Relaxed structures: P42/mnm RuO2(110) on Fm-3m TiN(100)

4 cells of RuO2(110) on 9 of TiN(100), with [1-1-2] along [011]; the film is strained by +2.1% and +0.5% in the plane and −0.5% along its normal. The learned potential PET-MAD placed the film on the substrate, for up to three pairs of terminations. DFT then relaxed up to 6 Å on each side of the interface, with the rest of the substrate held and the rest of the film rigid, and the same atoms of each slab alone.

The interface (54 N, 64 O, 32 Ru and 54 Ti atoms), relaxed in r2SCAN+rVV10:
204
Lattice="8.9787 0 0 0 8.9787 0 0 0 38.4" pbc="T T F"
N 0.001 0 7.13
N 2.994 0 7.13
N 5.987 0 7.13
N 0.001 2.993 7.13
N 2.994 2.993 7.13
N 5.987 2.993 7.13
N 0.001 5.985 7.13
N 2.994 5.985 7.13
N 5.987 5.985 7.13
Ti 1.496 1.494 7.312
Ti 4.489 1.494 7.312
Ti 7.482 1.494 7.312
Ti 1.496 4.487 7.312
Ti 4.489 4.487 7.312
Ti 7.482 4.487 7.312
Ti 1.496 7.48 7.312
Ti 4.489 7.48 7.312
Ti 7.482 7.48 7.312
N 1.496 1.495 9.293
N 4.489 1.495 9.293
N 7.482 1.495 9.293
Ti 2.991 2.991 9.313
Ti 5.984 2.991 9.313
Ti 8.976 2.991 9.313
N 1.496 4.488 9.293
N 4.489 4.488 9.293
N 7.482 4.488 9.293
Ti 2.991 5.984 9.313
Ti 5.984 5.984 9.313
Ti 8.976 5.984 9.313
N 1.496 7.481 9.293
N 4.489 7.481 9.293
N 7.482 7.481 9.293
Ti 2.991 8.977 9.313
Ti 5.984 8.977 9.313
Ti 8.976 8.977 9.313
Ti 1.494 1.496 11.393
Ti 4.487 1.496 11.393
Ti 7.48 1.496 11.393
N -0.001 2.992 11.423
N 2.992 2.992 11.423
N 5.985 2.992 11.423
Ti 1.494 4.489 11.393
Ti 4.487 4.489 11.393
Ti 7.48 4.489 11.393
N -0.001 5.984 11.423
N 2.992 5.984 11.423
N 5.985 5.984 11.423
Ti 1.494 7.482 11.393
Ti 4.487 7.482 11.393
Ti 7.48 7.482 11.393
N -0.001 8.977 11.423
N 2.992 8.977 11.423
N 5.985 8.977 11.423
Ti 2.976 0.014 13.522
N 1.488 1.502 13.506
N 4.487 1.491 13.496
N 7.477 1.502 13.517
Ti 0.006 2.985 13.518
Ti 2.994 2.998 13.498
Ti 5.962 3.007 13.538
N 1.488 4.492 13.517
N 4.489 4.487 13.5
N 7.49 4.479 13.505
Ti 5.992 5.977 13.527
Ti 8.962 6.007 13.538
N 1.5 7.482 13.496
N 4.485 7.484 13.501
N 7.483 7.48 13.5
Ti 8.971 8.976 13.498
Ti 3.013 5.972 13.559
Ti 5.997 8.956 13.559
N 8.972 0.01 15.64
Ti 4.429 1.537 15.613
N 2.981 2.997 15.64
Ti 4.487 4.451 15.62
Ti 1.453 7.539 15.613
Ti 4.509 7.46 15.601
Ti 7.518 7.482 15.62
N 2.995 8.974 15.629
Ti 1.471 1.519 15.673
Ti 7.516 1.485 15.651
N 5.987 2.968 15.714
N 8.971 2.998 15.659
Ti 1.505 4.453 15.651
Ti 7.491 4.479 15.656
N 0.022 5.982 15.714
N 2.997 5.99 15.667
N 5.987 5.982 15.666
N 5.979 8.973 15.667
N 4.458 1.428 17.614
N 7.521 4.447 17.626
N 1.563 7.51 17.614
N 1.453 1.537 17.669
N 4.467 4.52 17.665
Ti 3.048 5.995 17.656
N 7.449 7.502 17.665
Ti 5.974 8.921 17.656
Ti 2.966 0.024 17.798
N 7.435 1.451 17.815
N 1.539 4.534 17.814
N 4.503 7.466 17.85
Ti 5.854 2.932 17.902
Ti 8.953 3.016 17.918
Ti 6.037 5.932 17.884
Ti 0.059 6.115 17.905
Ti 8.936 0.003 18.351
Ti 2.989 3.034 18.351
O 4.647 2.892 19.515
O 0.099 7.323 19.516
O 2.663 0.329 19.576
O 6.505 5.465 19.596
O 8.873 0.829 20.149
O 2.163 3.098 20.149
Ru 0.083 2.909 20.279
O 7.096 2.674 20.528
O 0.318 4.874 20.527
Ru 6.868 0.691 20.713
Ru 2.3 5.102 20.713
O 4.283 5.377 20.717
Ru 4.609 7.361 20.749
O 6.593 7.688 20.718
O 4.921 0.364 20.754
Ru 3.557 1.681 20.751
Ru 5.687 4.064 20.77
Ru 7.906 6.284 20.77
O 2.627 7.05 20.753
Ru 1.311 8.414 20.751
O 2.364 0.628 21.925
O 4.614 2.863 21.922
O 0.128 7.357 21.922
O 6.835 5.135 21.95
O 6.899 0.594 22.613
O 0.173 2.818 22.613
O 2.397 5.072 22.613
O 4.643 7.327 22.636
O 0.412 0.338 23.833
O 4.388 0.852 23.825
Ru 8.033 1.738 23.79
O 2.653 2.58 23.833
Ru 4.64 2.84 23.844
O 6.631 3.1 23.821
Ru 1.253 3.937 23.79
O 4.897 4.823 23.848
O 8.87 5.339 23.821
Ru 3.519 6.197 23.827
O 7.148 7.073 23.848
Ru 0.152 7.33 23.844
O 2.139 7.583 23.825
Ru 5.773 8.451 23.827
Ru 2.394 0.598 23.85
Ru 6.886 5.084 23.857
O 6.889 0.592 25.038
O 0.155 2.836 25.038
O 2.4 5.081 25.038
O 4.644 7.326 25.038
O 2.398 0.594 25.758
O 4.643 2.839 25.758
O 6.888 5.083 25.758
O 0.153 7.328 25.758
O 4.903 0.334 26.97
Ru 6.887 0.594 26.983
O 8.872 0.856 26.968
Ru 3.519 1.716 26.96
O 7.148 2.578 26.97
Ru 0.153 2.839 26.983
O 2.138 3.1 26.968
Ru 5.764 3.961 26.96
O 0.414 4.823 26.97
Ru 2.397 5.083 26.983
O 4.383 5.345 26.968
Ru 8.009 6.206 26.96
O 2.658 7.068 26.97
Ru 4.642 7.328 26.983
O 6.627 7.59 26.968
Ru 1.275 8.45 26.96
O 2.398 0.592 28.156
O 4.643 2.837 28.156
O 6.888 5.081 28.156
O 0.154 7.326 28.156
O 6.888 0.592 28.916
O 0.154 2.837 28.916
O 2.399 5.082 28.916
O 4.643 7.326 28.916
Ru 2.396 0.59 30.024
Ru 4.641 2.835 30.024
Ru 6.885 5.08 30.024
Ru 0.151 7.324 30.024
O 0.426 0.314 30.168
O 4.364 0.867 30.161
Ru 8.009 1.714 30.194
O 2.671 2.558 30.168
O 6.609 3.112 30.161
Ru 1.275 3.958 30.194
O 4.915 4.803 30.168
O 8.854 5.356 30.161
Ru 3.519 6.203 30.194
O 7.16 7.048 30.168
O 2.12 7.601 30.161
Ru 5.764 8.448 30.194
O 6.882 0.595 31.258
O 0.148 2.839 31.258
O 2.393 5.084 31.258
O 4.637 7.329 31.258

The strained slab of P42/mnm RuO2(110) alone (64 O and 32 Ru atoms), relaxed in r2SCAN+rVV10:
96
Lattice="8.9787 0 0 0 8.9787 0 0 0 25.6" pbc="T T F"
O 2.49 0.501 6.953
O 4.735 2.745 6.954
O 6.98 4.99 6.953
O 0.246 7.235 6.954
Ru 3.614 1.622 8.006
Ru 5.859 3.867 8.006
Ru 8.104 6.111 8.006
Ru 1.37 8.356 8.006
O 5.011 0.224 8.057
O 8.95 0.774 8.06
O 7.256 2.469 8.058
O 2.216 3.019 8.06
O 0.522 4.713 8.058
O 4.461 5.264 8.06
O 2.766 6.958 8.058
O 6.706 7.508 8.061
Ru 6.981 0.499 8.198
Ru 0.247 2.744 8.198
Ru 2.492 4.989 8.198
Ru 4.736 7.233 8.198
O 2.492 0.5 9.3
O 4.737 2.745 9.3
O 6.981 4.99 9.3
O 0.247 7.234 9.3
O 6.981 0.501 10.051
O 0.247 2.745 10.051
O 2.492 4.99 10.051
O 4.736 7.235 10.051
O 0.506 0.242 11.222
Ru 2.491 0.502 11.217
O 4.477 0.761 11.224
Ru 8.103 1.624 11.245
O 2.751 2.487 11.222
Ru 4.736 2.746 11.217
O 6.721 3.006 11.225
Ru 1.369 3.868 11.245
O 4.996 4.731 11.222
Ru 6.981 4.991 11.217
O 8.966 5.25 11.224
Ru 3.614 6.113 11.245
O 7.24 6.976 11.222
Ru 0.247 7.236 11.217
O 2.232 7.495 11.225
Ru 5.859 8.357 11.245
O 6.982 0.5 12.441
O 0.248 2.745 12.441
O 2.493 4.99 12.441
O 4.737 7.234 12.441
O 2.491 0.503 13.16
O 4.736 2.748 13.16
O 6.98 4.992 13.16
O 0.246 7.237 13.16
O 4.996 0.242 14.373
Ru 6.98 0.503 14.385
O 8.965 0.765 14.37
Ru 3.612 1.625 14.362
O 7.241 2.487 14.373
Ru 0.246 2.748 14.385
O 2.231 3.009 14.37
Ru 5.857 3.87 14.362
O 0.507 4.732 14.373
Ru 2.49 4.992 14.385
O 4.476 5.254 14.37
Ru 8.102 6.115 14.362
O 2.751 6.977 14.373
Ru 4.735 7.237 14.385
O 6.72 7.499 14.37
Ru 1.368 8.359 14.362
O 2.491 0.501 15.558
O 4.736 2.745 15.558
O 6.981 4.99 15.558
O 0.247 7.235 15.558
O 6.981 0.501 16.318
O 0.247 2.746 16.318
O 2.492 4.99 16.318
O 4.736 7.235 16.318
Ru 2.489 0.499 17.426
Ru 4.733 2.744 17.426
Ru 6.978 4.989 17.426
Ru 0.244 7.233 17.426
O 0.519 0.222 17.57
O 4.457 0.776 17.563
Ru 8.101 1.623 17.596
O 2.764 2.467 17.57
O 6.702 3.021 17.563
Ru 1.367 3.867 17.596
O 5.008 4.712 17.57
O 8.947 5.265 17.563
Ru 3.612 6.112 17.596
O 7.253 6.956 17.57
O 2.213 7.51 17.563
Ru 5.857 8.357 17.596
O 6.975 0.503 18.661
O 0.241 2.748 18.661
O 2.486 4.993 18.661
O 4.73 7.237 18.661
